Relaxed crystal structures

CoICl (Pna21), relaxed in r2SCAN+U:
{"group": "Pna2_1", "cell": {"a": 6.618, "b": 8.934, "c": 6.865}, "sites": [["Co", "4a", 0.0796, 0.1354, 0], ["I", "4a", 0.0782, 0.116, 0.3809], ["Cl", "4a", 0.0931, 0.6581, 0.3939]]}

Rb2CoI4 (P21/m), relaxed in r2SCAN+U:
{"group": "P2_1/m", "cell": {"a": 7.831, "b": 8.196, "c": 10.329, "beta": 109.26}, "sites": [["Rb", "2e", 0.7033, 0.25, 0.5418], ["Rb", "2e", 0.2115, 0.75, 0.9191], ["Co", "2e", 0.2954, 0.25, 0.711], ["I", "2e", 0.1258, 0.25, 0.445], ["I", "2e", 0.0836, 0.25, 0.8611], ["I", "4f", 0.5115, 0.502, 0.773]]}

Tl2CoI4 (P21), relaxed in r2SCAN+U:
{"group": "P2_1", "cell": {"a": 7.851, "b": 8.173, "c": 9.405, "beta": 107.71}, "sites": [["Tl", "2a", 0.7304, 0.27, 0.5549], ["Tl", "2a", 0.2491, 0.7823, 0.9356], ["Co", "2a", 0.2817, 0.222, 0.6998], ["I", "2a", 0.0936, 0.1864, 0.4195], ["I", "2a", 0.0838, 0.194, 0.8782], ["I", "2a", 0.4691, 0.4917, 0.7509], ["I", "2a", 0.5266, -0.0083, 0.7678]]}

CoI6 (P-421c), relaxed in r2SCAN+U:
{"group": "P-42_1c", "cell": {"a": 8.743, "c": 9.266}, "sites": [["Co", "2a", 0, 0, 0], ["I", "8e", 0.2029, 0.1552, 0.1481], ["I", "4d", 0.5, 0, 0.1299]]}

CoI6 (P42/n), relaxed in r2SCAN+U:
{"group": "P4_2/n", "origin": 1, "cell": {"a": 8.549, "c": 11.246}, "sites": [["Co", "2a", 0, 0, 0], ["I", "8g", 0.2495, -0.0532, 0.1274], ["I", "4c", 0.25, 0.25, 0.25]]}

CoI6 (I41/a), relaxed in r2SCAN+U:
{"group": "I4_1/a", "origin": 1, "cell": {"a": 11.824, "c": 22.531}, "sites": [["Co", "4a", 0, 0, 0], ["I", "16f", 0.1567, 0.0961, 0.0643], ["I", "8c", 0, 0.25, 0.125]]}

CoI6 (I-4), relaxed in r2SCAN+U:
{"group": "I-4", "cell": {"a": 8.021, "c": 14.858}, "sites": [["Co", "2a", 0, 0, 0], ["I", "8g", 0.1884, 0.1907, 0.1012], ["I", "4f", 0.5, 0, 0.1038]]}

K2CoI4 (P21), relaxed in r2SCAN+U:
{"group": "P2_1", "cell": {"a": 7.889, "b": 8.227, "c": 9.523, "beta": 107.81}, "sites": [["K", "2a", 0.7226, 0.27, 0.5541], ["K", "2a", 0.2424, 0.7749, 0.9345], ["Co", "2a", 0.2778, 0.226, 0.6987], ["I", "2a", 0.0934, 0.1936, 0.4205], ["I", "2a", 0.0824, 0.199, 0.8761], ["I", "2a", 0.4655, 0.494, 0.7486], ["I", "2a", 0.5223, -0.003, 0.7644]]}
